Relaxed surfaces of TlTaO3 (Pm-3m)

Miller indices refer to the conventional cell with roughly a = 4.0 Å. A slab's termination, or an adsorbate's site, needn't be the most stable one. Unless it was free, the lattice is the bulk crystal's, which may come from another functional.

A (211) slab (21 O, 7 Ta and 7 Tl atoms), relaxed in r2SCAN with the first 13 atoms held:
35
Lattice="5.7196 0 0 0 7.0051 0 0 0 26.4577" pbc="T T F"
Ta 0 1.168 11.578
Tl 0 4.67 11.578
O 2.86 4.67 11.578
O 1.43 0 12.403
O 4.29 0 12.403
O 0 2.335 13.229
Tl 2.86 2.335 13.229
Ta 2.86 5.838 13.229
O 1.43 4.67 14.054
O 4.29 4.67 14.054
Tl 0 0 14.88
O 2.86 0 14.88
Ta 0 3.503 14.88
O 5.648 6.371 7.062
Tl 5.373 1.896 7.298
O 2.982 2.141 8.383
Ta 0.005 5.572 8.653
O 1.502 4.471 8.894
O 4.227 4.51 8.955
Ta 2.858 3.256 9.79
Tl 2.846 6.911 9.804
O 5.704 0.028 9.877
O 1.417 2.25 10.725
O 4.321 2.276 10.77
O 1.417 2.421 15.733
O 4.321 2.394 15.688
O 5.704 4.642 16.581
Ta 2.858 1.414 16.668
Tl 2.846 4.764 16.654
O 4.227 0.16 17.503
O 1.502 0.199 17.563
Ta 0.005 6.103 17.805
O 2.982 2.529 18.074
Tl 5.373 2.774 19.159
O 5.648 5.304 19.396

A (210) slab (36 O, 12 Ta and 12 Tl atoms), relaxed in r2SCAN with the first 24 atoms held:
60
Lattice="8.0887 0 0 0 9.0435 0 0 0 25.7522" pbc="T T F"
O 2.022 2.713 11.067
O 6.067 2.713 11.067
Tl 0 7.235 11.067
Tl 4.044 7.235 11.067
O 0 0.904 11.972
Ta 2.022 0.904 11.972
O 4.044 0.904 11.972
Ta 6.067 0.904 11.972
O 2.022 5.426 11.972
O 6.067 5.426 11.972
Tl 0 3.617 12.876
Tl 4.044 3.617 12.876
O 2.022 8.139 12.876
O 6.067 8.139 12.876
O 2.022 1.809 13.78
O 6.067 1.809 13.78
O 0 6.33 13.78
Ta 2.022 6.33 13.78
O 4.044 6.33 13.78
Ta 6.067 6.33 13.78
Tl 0 0 14.685
Tl 4.044 0 14.685
O 2.022 4.522 14.685
O 6.067 4.522 14.685
Tl 4.049 2.653 7.222
Tl 0.023 5.294 7.342
O 1.284 8.516 7.279
O 6.783 8.544 7.275
O 4.036 8.268 7.919
Tl 0.005 1.746 8.326
O 2.076 3.578 8.38
O 6.001 3.574 8.382
Ta 2.29 8.018 8.618
Ta 5.787 8.025 8.614
O 1.927 6.243 9.078
O 6.152 6.25 9.067
O 8.075 4.5 10.046
O 1.986 0.115 10.105
O 6.098 0.113 10.107
Ta 2.1 4.339 10.054
Ta 6.093 4.338 10.052
O 4.039 4.581 10.138
O 8.083 2.654 15.614
O 2.053 7.122 15.645
O 6.031 7.12 15.647
O 4.031 2.735 15.706
Ta 2.048 2.896 15.7
Ta 6.144 2.895 15.698
O 2.108 0.984 16.685
O 5.971 0.992 16.674
Ta 1.743 8.253 17.139
Ta 6.334 8.26 17.134
O 1.956 3.661 17.37
O 6.121 3.657 17.372
Tl 4.049 5.489 17.426
O 8.081 8.011 17.833
Tl 4.067 1.941 18.41
Tl 0.005 4.581 18.531
O 2.739 7.734 18.478
O 5.328 7.762 18.473

A (110) slab (15 O, 5 Ta and 5 Tl atoms), relaxed in r2SCAN with the first 13 atoms held:
25
Lattice="4.0444 0 0 0 5.7196 0 0 0 29.199" pbc="T T F"
Tl 0 0 11.74
O 0 2.86 11.74
Ta 2.022 2.86 11.74
O 2.022 1.43 13.17
O 2.022 4.29 13.17
O 0 0 14.6
Ta 2.022 0 14.6
Tl 0 2.86 14.6
O 2.022 1.43 16.029
O 2.022 4.29 16.029
Tl 0 0 17.459
O 0 2.86 17.459
Ta 2.022 2.86 17.459
Tl 0 0.995 6.346
O 2.022 5.7 7.26
O 0 0.11 9.004
Ta 2.022 0 9.125
O 2.022 4.194 10.245
O 2.022 1.52 10.286
O 2.022 1.52 18.913
O 2.022 4.194 18.954
Ta 2.022 0 20.074
O 0 0.11 20.195
O 2.022 5.7 21.939
Tl 0 0.995 22.853
